Relaxed point defects in Ta3C2 (R-3c)

Each is one defect in a periodic cell, named by the atoms that it adds and removes. Nearby atoms may have rearranged, and its site needn't be the most stable one. Unless it was free, the lattice is the bulk crystal's, which may come from another functional.

One Ta vacancy (C24Ta35), relaxed in r2SCAN:
59
Lattice="-2.724 7.8636 -4.9744 -5.4481 6.2909 4.9744 5.4481 6.2909 4.9744" pbc="T T T"
Ta -1.757 9.406 -3.667
C -2.747 7.835 -2.61
Ta -3.557 9.359 -1.258
Ta -0.872 11.01 -1.278
Ta -0.876 4.703 -1.201
Ta -3.673 12.586 -1.228
C 0.008 6.347 -0.106
C -2.709 10.974 -0.106
C 0.002 3.118 0.12
C -2.74 7.89 0.129
C -5.467 12.602 0.116
C -0.011 12.557 0.093
Ta -1.844 3.114 1.248
Ta -1.758 6.308 1.187
Ta 0.931 10.966 1.229
Ta -1.841 12.537 1.241
Ta -7.335 12.563 1.23
Ta -4.535 14.232 1.236
Ta 0.844 14.178 1.224
Ta 0.895 4.703 1.277
Ta -4.602 7.841 1.263
Ta 0.906 7.775 1.252
Ta -1.884 9.45 1.263
Ta -4.52 11.046 1.261
C -2.712 4.737 2.388
C 2.734 4.712 2.385
C -0.014 9.412 2.371
C -5.464 9.457 2.398
C -2.735 14.14 2.404
C -0.006 6.266 2.59
C -2.732 11.003 2.596
C 2.741 11.041 2.599
C -5.439 15.654 2.597
C 0.009 15.731 2.597
Ta 1.835 6.245 3.723
Ta -3.611 6.259 3.735
Ta -0.885 7.895 3.729
Ta 4.557 7.904 3.742
Ta -3.675 9.427 3.736
Ta 1.781 9.429 3.715
Ta -0.881 10.983 3.723
Ta -3.637 12.591 3.744
Ta -0.952 14.159 3.73
Ta -3.632 15.715 3.715
Ta -0.885 17.332 3.737
Ta 1.892 12.657 3.755
C -2.722 7.874 4.875
C 2.714 7.865 4.865
C 0.008 12.581 4.866
C -2.729 17.302 4.868
C 0.018 9.443 5.06
C -2.742 14.165 5.057
Ta 0.941 7.862 6.215
Ta -1.812 9.428 6.183
Ta 0.897 11.053 6.222
Ta -1.784 12.589 6.221
Ta -1.843 15.767 6.218
C -0.004 12.588 7.571
Ta -0.946 11.014 8.704
